Relaxed crystal structures

CaCoOsSi2 (I-4m2), relaxed in r2SCAN:
{"group": "I-4m2", "cell": {"a": 4.032, "c": 9.853}, "sites": [["Ca", "2a", 0, 0, 0], ["Co", "2c", 0, 0.5, 0.25], ["Os", "2d", 0, 0.5, 0.75], ["Si", "4e", 0, 0, 0.3678]]}

TaCoSi (Cmcm), no spin, relaxed in r2SCAN:
{"group": "Cmcm", "cell": {"a": 4.798, "b": 8.194, "c": 7.757}, "sites": [["Ta", "8f", 0, 0.333, 0.0637], ["Si", "4a", 0, 0, 0], ["Si", "4c", 0, 0.8166, 0.25], ["Co", "8g", 0.2496, 0.0782, 0.25]]}

Fe3CoSi4 (R3), no spin, relaxed in r2SCAN:
{"group": "R3", "cell": {"a": 6.214, "c": 7.647}, "sites": [["Co", "3a", 0, 0, 0.14], ["Fe", "9b", 0.3507, 0.4239, 0.2884], ["Si", "3a", 0, 0, 0.8419], ["Si", "9b", 0.2904, 0.8958, 0.056]]}

W2CoBeSi2 (Ama2), relaxed in r2SCAN:
{"group": "Ama2", "cell": {"a": 7.649, "b": 8.094, "c": 4.536}, "sites": [["W", "8c", 0.0644, 0.3306, 0], ["Si", "4a", 0, 0, 0.0012], ["Si", "4b", 0.25, 0.8142, -0.0026], ["Co", "4b", 0.25, 0.0737, 0.2372], ["Be", "4b", 0.25, 0.0755, 0.7353]]}

W2FeCoSi2 (Ama2), relaxed in r2SCAN:
{"group": "Ama2", "cell": {"a": 7.807, "b": 8.124, "c": 4.646}, "sites": [["W", "8c", 0.0636, 0.3307, 0], ["Si", "4a", 0, 0, 0.0056], ["Si", "4b", 0.25, 0.8169, -0.0043], ["Co", "4b", 0.25, 0.075, 0.2479], ["Fe", "4b", 0.25, 0.0756, 0.747]]}

W2FeCoSi2 (Ama2), no spin, relaxed in r2SCAN:
{"group": "Ama2", "cell": {"a": 7.599, "b": 8.022, "c": 4.733}, "sites": [["W", "8c", 0.0651, 0.3323, 0], ["Si", "4a", 0, 0, -0.0024], ["Si", "4b", 0.25, 0.8164, -0.0023], ["Co", "4b", 0.25, 0.0768, 0.2487], ["Fe", "4b", 0.25, 0.076, 0.7457]]}

WReCo2Si2 (Cmc21), relaxed in r2SCAN:
{"group": "Cmc2_1", "cell": {"a": 4.693, "b": 7.949, "c": 7.567}, "sites": [["W", "4a", 0, 0.335, 0.065], ["Re", "4a", 0, 0.3311, 0.4351], ["Si", "4a", 0, -0.0013, -0.0029], ["Si", "4a", 0, 0.8129, 0.2478], ["Co", "8b", 0.2507, 0.0736, 0.2471]]}
